Relaxed structures: Fm-3m Ca(111) on P63/mmc Cr2AlC(0001)

7 cells of Ca(111) on 13 of Cr2AlC(0001), with [12-3] along [7-5-20]; the film is strained by −2.0% and −2.0% in the plane and +0.5% along its normal. The learned potential PET-MAD placed the film on the substrate, for up to three pairs of terminations. DFT then relaxed up to 6 Å on each side of the interface, with the rest of the substrate held and the rest of the film rigid, and the same atoms of each slab alone.

The strained slab of Fm-3m Ca(111) alone (Ca28), relaxed in r2SCAN+rVV10:
28
Lattice="-2.8242 9.7834 0 -7.0606 -7.3376 0 0 0 23.04" pbc="T T F"
Ca -7.49 -2.396 6.763
Ca -3.657 -2.044 6.764
Ca -5.878 1.097 6.766
Ca -2.044 1.447 6.765
Ca -8.096 4.246 6.768
Ca -4.261 4.591 6.762
Ca -2.65 8.087 6.765
Ca -7.077 -6.813 9.908
Ca -5.467 -3.318 9.909
Ca -7.684 -0.174 9.909
Ca -3.849 0.176 9.909
Ca -6.068 3.321 9.906
Ca -2.237 3.67 9.906
Ca -4.457 6.812 9.906
Ca -7.284 -4.601 13.114
Ca -5.67 -1.107 13.114
Ca -1.837 -0.758 13.114
Ca -7.889 2.038 13.114
Ca -4.056 2.387 13.114
Ca -6.276 5.532 13.114
Ca -2.443 5.881 13.114
Ca -7.489 -2.379 16.278
Ca -3.656 -2.03 16.278
Ca -5.875 1.115 16.278
Ca -2.042 1.464 16.278
Ca -8.094 4.26 16.278
Ca -4.261 4.609 16.278
Ca -2.647 8.103 16.278

The interface (Al26C26Ca28Cr52), relaxed in r2SCAN+rVV10:
132
Lattice="-2.8242 9.7834 0 -7.0606 -7.3376 0 0 0 36" pbc="T T F"
Cr -7.058 -5.707 6.563
Cr -5.646 -3.261 6.563
Cr -7.058 -0.815 6.563
Cr -4.234 -0.815 6.563
Cr -1.41 -0.815 6.563
Cr -8.47 1.631 6.563
Cr -5.646 1.631 6.563
Cr -2.822 1.631 6.563
Cr -7.058 4.077 6.563
Cr -4.234 4.077 6.563
Cr -1.41 4.077 6.563
Cr -5.646 6.523 6.563
Cr -2.822 6.523 6.563
C -7.059 -7.336 7.574
C -5.647 -4.89 7.574
C -7.059 -2.445 7.574
C -4.235 -2.445 7.574
C -8.471 0.001 7.574
C -5.647 0.001 7.574
C -2.823 0.001 7.574
C -7.059 2.447 7.574
C -4.235 2.447 7.574
C -1.411 2.447 7.574
C -5.647 4.893 7.574
C -2.823 4.893 7.574
C -4.235 7.339 7.574
Cr -7.057 -4.075 8.668
Cr -4.232 -4.075 8.668
Cr -8.469 -1.629 8.668
Cr -5.645 -1.629 8.668
Cr -2.82 -1.629 8.668
Cr -7.057 0.816 8.668
Cr -4.232 0.816 8.668
Cr -1.408 0.816 8.668
Cr -8.469 3.262 8.668
Cr -5.645 3.262 8.668
Cr -2.82 3.262 8.668
Cr -4.232 5.708 8.668
Cr -2.82 8.154 8.668
Al -7.061 -5.707 10.768
Al -5.649 -3.261 10.768
Al -7.061 -0.815 10.768
Al -4.236 -0.815 10.768
Al -1.412 -0.815 10.768
Al -8.473 1.631 10.768
Al -5.649 1.631 10.768
Al -2.824 1.631 10.768
Al -7.061 4.076 10.768
Al -4.236 4.076 10.768
Al -1.412 4.076 10.768
Al -5.649 6.522 10.768
Al -2.824 6.522 10.768
Cr -7.063 -4.068 12.809
Cr -4.212 -4.072 12.839
Cr -5.638 -1.619 12.838
Cr -1.423 0.798 12.833
Cr -8.468 3.244 12.824
Cr -2.84 3.274 12.843
Cr -8.485 -1.617 12.854
Cr -2.812 -1.636 12.872
Cr -7.062 0.809 12.852
Cr -4.239 0.813 12.851
Cr -5.641 3.263 12.852
Cr -4.233 5.716 12.885
Cr -2.832 8.134 12.873
C -5.642 -4.894 13.855
C -7.059 -2.437 13.883
C -4.222 -2.442 13.918
C -8.476 -0.006 13.944
C -5.647 0 13.927
C -2.827 -0.003 13.928
C -7.058 2.437 13.91
C -4.241 2.448 13.925
C -1.422 2.449 13.866
C -5.639 4.894 13.938
C -2.832 4.903 13.942
C -2.829 9.768 13.899
C -4.233 7.333 13.978
Cr -7.064 -5.704 14.894
Cr -5.645 -3.27 14.917
Cr -7.071 4.075 14.946
Cr -1.405 4.077 14.937
Cr -7.056 -0.824 14.98
Cr -4.237 -0.818 14.991
Cr -1.414 -0.804 15.01
Cr -8.477 1.634 14.977
Cr -5.652 1.631 14.982
Cr -2.819 1.64 14.957
Cr -4.235 4.072 15.014
Cr -5.656 6.518 15.028
Cr -2.816 6.523 15.052
Al -7.029 -4.101 16.858
Al -8.551 3.303 16.94
Al -4.314 -4.157 17.029
Al -5.632 -1.741 17.032
Al -1.389 0.918 16.988
Al -2.723 3.283 17.047
Al -8.372 -1.677 17.118
Al -7.088 0.813 17.104
Al -4.199 0.86 17.101
Al -5.726 3.245 17.091
Al -2.868 -1.633 17.177
Al -4.233 5.657 17.246
Al -2.846 8.241 17.195
Ca -7.273 -3.826 19.783
Ca -5.623 -0.36 19.817
Ca -1.833 -0.06 19.849
Ca -7.859 2.696 19.81
Ca -4.066 3.146 19.832
Ca -6.199 6.273 19.872
Ca -2.437 6.605 19.893
Ca -5.231 -4.847 23.074
Ca -7.431 -1.697 23.097
Ca -3.611 -1.347 23.121
Ca -5.832 1.798 23.103
Ca -1.996 2.156 23.081
Ca -4.216 5.29 23.136
Ca -2.607 8.782 23.122
Ca -7.023 -6.14 26.325
Ca -5.409 -2.646 26.325
Ca -7.628 0.499 26.325
Ca -3.795 0.849 26.325
Ca -6.014 3.993 26.325
Ca -2.181 4.343 26.325
Ca -4.4 7.487 26.325
Ca -7.227 -3.918 29.489
Ca -5.613 -0.424 29.489
Ca -1.78 -0.074 29.489
Ca -7.832 2.721 29.489
Ca -3.999 3.07 29.489
Ca -6.218 6.215 29.489
Ca -2.385 6.564 29.489
